Relaxed structures from a DFT study of the Σ5 (001) twist grain boundary in bcc Nb

They can include metastable forms and reference structures, such as a clean host or a free molecule. Learned potentials proposed many of the starting structures, and made any amorphous part.

One form of the boundary (Nb87), relaxed in r2SCAN:
87
Lattice="5.2232 -5.2232 0.0081 5.2232 5.2232 -0.0027 0.1457 -3.4095 29.0471" pbc="T T T"
Nb 4.696 -4.172 0.81
Nb 2.629 -0.004 0.848
Nb 6.777 2.083 0.801
Nb 3.632 3.13 0.834
Nb 5.744 -1.029 0.859
Nb 5.741 4.142 2.412
Nb 6.747 -3.139 2.494
Nb 3.631 -2.048 2.489
Nb 7.793 0.022 2.469
Nb 4.7 1.019 2.512
Nb 4.608 -4.209 3.943
Nb 8.768 -2.15 4.08
Nb 6.703 2.055 4.08
Nb 2.549 0.101 4.2
Nb 5.888 -1.088 4.255
Nb 3.49 -1.988 5.609
Nb 5.625 4.114 5.582
Nb 4.873 0.768 5.879
Nb 8.111 0.386 5.999
Nb 5.946 -3.45 6.167
Nb 8.538 -2.504 6.838
Nb 2.443 0.081 7.558
Nb 6.227 2.244 7.695
Nb 6.584 -0.984 7.799
Nb 4.749 -5.476 8.108
Nb 3.858 -2.415 8.102
Nb 5.96 -3.339 9.492
Nb 4.756 -0.002 9.456
Nb 8.922 -2.34 9.609
Nb 7.901 0.824 9.614
Nb 1.634 -1.276 9.751
Nb 3.796 -2.26 11.212
Nb 6.863 -1.189 11.171
Nb 2.706 0.861 11.205
Nb 5.86 1.914 11.23
Nb 4.762 -5.367 11.279
Nb 4.809 -0.161 12.829
Nb 5.828 -3.275 12.862
Nb 8.967 -2.246 12.854
Nb 1.665 -1.202 12.903
Nb 7.915 0.892 12.888
Nb 4.782 -5.375 14.518
Nb 3.745 -2.231 14.531
Nb 6.862 -1.209 14.512
Nb 2.692 0.892 14.522
Nb 5.825 1.935 14.525
Nb 8.942 -2.238 16.14
Nb 2.692 -4.331 16.155
Nb 5.798 -3.279 16.214
Nb 1.64 -1.194 16.189
Nb 4.779 -0.165 16.181
Nb 4.747 -5.354 17.814
Nb 7.901 -4.301 17.839
Nb 6.811 -1.179 17.832
Nb 5.845 1.927 17.764
Nb 3.744 -2.251 17.873
Nb 8.973 -2.164 19.292
Nb 2.706 -4.264 19.429
Nb 1.685 -1.1 19.434
Nb 5.851 -3.438 19.587
Nb 4.647 -0.101 19.551
Nb 6.749 -1.025 20.942
Nb 5.858 2.036 20.935
Nb 4.023 -2.456 21.244
Nb 4.38 -5.683 21.348
Nb 8.164 -3.521 21.485
Nb 2.069 -0.935 22.205
Nb 4.661 0.01 22.877
Nb 2.496 -3.825 23.045
Nb 5.734 -4.208 23.164
Nb 7.117 -1.452 23.434
Nb 4.982 -7.554 23.461
Nb 8.059 -3.541 24.843
Nb 4.719 -2.351 24.789
Nb 3.904 -5.495 24.964
Nb 1.839 -1.29 24.964
Nb 5.999 0.769 25.1
Nb 5.907 -4.459 26.532
Nb 3.86 -0.301 26.55
Nb 4.866 -7.582 26.631
Nb 2.814 -3.462 26.574
Nb 6.976 -1.391 26.555
Nb 6.975 -6.569 28.209
Nb 3.83 -5.522 28.243
Nb 7.978 -3.436 28.196
Nb 4.863 -2.411 28.185
Nb 5.911 0.732 28.234
